Relaxed structures: Fm-3m MgS(100) on P-3m1 Tm2O2S(01-11)

4 cells of MgS(100) on 2 of Tm2O2S(01-11), with [011] along [2-1-10]; the film is strained by +1.2% and −1.4% in the plane and +0.3% along its normal. The learned potential PET-MAD placed the film on the substrate, for up to three pairs of terminations. DFT then relaxed up to 6 Å on each side of the interface, with the rest of the substrate held and the rest of the film rigid, and the same atoms of each slab alone.

The interface (28 Mg, 28 O, 42 S and 28 Tm atoms), relaxed in r2SCAN+rVV10:
126
Lattice="3.7054 0 0 0 14.4513 0 0 0 50.4" pbc="T T F"
O 1.853 4.564 6.762
O 0 11.79 6.762
S 1.854 1.327 7.385
Tm 3.705 3.549 7.405
S 0.001 8.553 7.385
Tm 1.852 10.774 7.405
Tm 1.852 6.487 7.796
Tm 3.704 13.712 7.796
O 0 5.514 8.543
O 1.853 12.74 8.543
O 0.001 3.018 9.604
O 1.854 10.243 9.604
Tm 1.853 2.017 10.348
Tm 0 9.243 10.348
S 1.853 7.148 10.545
S 0 14.374 10.545
Tm 0.001 5.024 10.702
Tm 1.854 12.25 10.702
O 1.854 4.013 11.411
O 0.002 11.239 11.411
O 1.853 1.576 12.637
O 0 8.801 12.637
Tm 0 0.595 13.345
Tm 1.853 7.82 13.345
S 0 5.701 13.488
S 1.853 12.926 13.488
Tm 1.853 3.581 13.631
Tm 0 10.807 13.631
O 0 2.6 14.339
O 1.853 9.825 14.339
O 0 0.151 15.512
O 1.853 7.376 15.512
Tm 0 6.395 16.22
Tm 1.853 13.621 16.22
S 1.853 4.276 16.363
S 0 11.501 16.363
Tm 0 2.156 16.506
Tm 1.853 9.382 16.506
O 1.853 1.175 17.214
O 0 8.4 17.214
O 0 5.951 18.387
O 1.853 13.177 18.387
Tm 1.853 4.97 19.095
Tm 0 12.195 19.095
S 0 2.85 19.238
S 1.853 10.076 19.238
Tm 1.853 0.731 19.381
Tm 0 7.956 19.381
O 1.853 6.975 20.089
O 0 14.201 20.089
O 1.911 4.529 21.261
O 3.647 11.755 21.261
Tm 0.058 3.545 21.96
Tm 1.794 10.771 21.96
S 1.86 1.421 22.129
S 3.698 8.647 22.129
Tm 1.921 6.528 22.267
Tm 3.637 13.754 22.267
O 0.083 5.547 22.962
O 1.769 12.773 22.962
O 0.134 3.076 24.101
O 1.718 10.302 24.101
Tm 1.921 2.14 24.857
Tm 3.636 9.366 24.857
Tm 0.236 5.072 25.114
S 2.027 7.21 25.072
Tm 1.616 12.297 25.114
S 3.53 14.435 25.072
O 2.129 4.099 25.778
O 3.428 11.325 25.778
S 1.046 1.933 27.656
S 0.805 9.158 27.656
Mg 3.028 0.186 27.766
Mg 2.425 3.935 27.789
Mg 2.529 7.411 27.766
Mg 3.132 11.161 27.789
S 0.562 5.644 27.877
S 1.289 12.869 27.877
S 2.88 0.207 30.396
Mg 0.956 1.992 30.361
S 2.718 3.792 30.381
Mg 0.825 5.619 30.422
S 2.677 7.433 30.396
Mg 0.896 9.218 30.361
S 2.839 11.018 30.381
Mg 1.027 12.845 30.422
Mg 2.778 0.196 32.992
S 0.925 2.003 32.992
Mg 2.778 3.809 32.992
S 0.925 5.616 32.992
Mg 2.778 7.422 32.992
S 0.925 9.228 32.992
Mg 2.778 11.035 32.992
S 0.925 12.841 32.992
S 2.778 0.196 35.589
Mg 0.925 2.003 35.589
S 2.778 3.809 35.589
Mg 0.925 5.616 35.589
S 2.778 7.422 35.589
Mg 0.925 9.228 35.589
S 2.778 11.035 35.589
Mg 0.925 12.841 35.589
Mg 2.778 0.196 38.186
S 0.925 2.003 38.186
Mg 2.778 3.809 38.186
S 0.925 5.616 38.186
Mg 2.778 7.422 38.186
S 0.925 9.228 38.186
Mg 2.778 11.035 38.186
S 0.925 12.841 38.186
S 2.778 0.193 40.751
Mg 0.925 2.002 40.831
S 2.778 3.806 40.751
Mg 0.925 5.614 40.831
S 2.778 7.419 40.751
Mg 0.925 9.227 40.831
S 2.778 11.032 40.751
Mg 0.925 12.84 40.831
Mg 2.776 0.195 43.259
Mg 2.776 3.808 43.259
Mg 2.776 7.421 43.259
Mg 2.776 11.034 43.259
S 0.924 1.999 43.443
S 0.924 5.612 43.443
S 0.924 9.225 43.443
S 0.924 12.838 43.443

The strained slab of Fm-3m MgS(100) alone (28 Mg and 28 S atoms), relaxed in r2SCAN+rVV10:
56
Lattice="3.7054 0 0 0 14.4513 0 0 0 28.8" pbc="T T F"
S 0.923 1.986 6.529
S 0.923 5.599 6.529
S 0.923 9.211 6.529
S 0.923 12.824 6.529
Mg 2.776 0.18 6.718
Mg 2.776 3.793 6.718
Mg 2.776 7.406 6.718
Mg 2.776 11.019 6.718
S 2.777 0.182 9.223
Mg 0.924 1.988 9.159
S 2.777 3.795 9.223
Mg 0.924 5.601 9.159
S 2.777 7.407 9.223
Mg 0.924 9.214 9.159
S 2.777 11.02 9.223
Mg 0.924 12.827 9.159
Mg 2.778 0.186 11.803
S 0.926 1.992 11.803
Mg 2.778 3.799 11.803
S 0.926 5.605 11.803
Mg 2.778 7.411 11.803
S 0.926 9.218 11.803
Mg 2.778 11.024 11.803
S 0.926 12.831 11.803
S 2.778 0.186 14.4
Mg 0.926 1.992 14.4
S 2.778 3.799 14.4
Mg 0.926 5.605 14.4
S 2.778 7.411 14.4
Mg 0.926 9.218 14.4
S 2.778 11.024 14.4
Mg 0.926 12.831 14.4
Mg 2.778 0.186 16.997
S 0.926 1.992 16.997
Mg 2.778 3.799 16.997
S 0.926 5.605 16.997
Mg 2.778 7.411 16.997
S 0.926 9.218 16.997
Mg 2.778 11.024 16.997
S 0.926 12.831 16.997
S 2.778 0.183 19.562
Mg 0.925 1.991 19.642
S 2.778 3.795 19.562
Mg 0.925 5.604 19.642
S 2.778 7.408 19.562
Mg 0.925 9.217 19.642
S 2.778 11.021 19.562
Mg 0.925 12.829 19.642
Mg 2.776 0.184 22.07
Mg 2.776 3.797 22.07
Mg 2.776 7.41 22.07
Mg 2.776 11.023 22.07
S 0.924 1.988 22.254
S 0.924 5.601 22.254
S 0.924 9.214 22.254
S 0.924 12.827 22.254
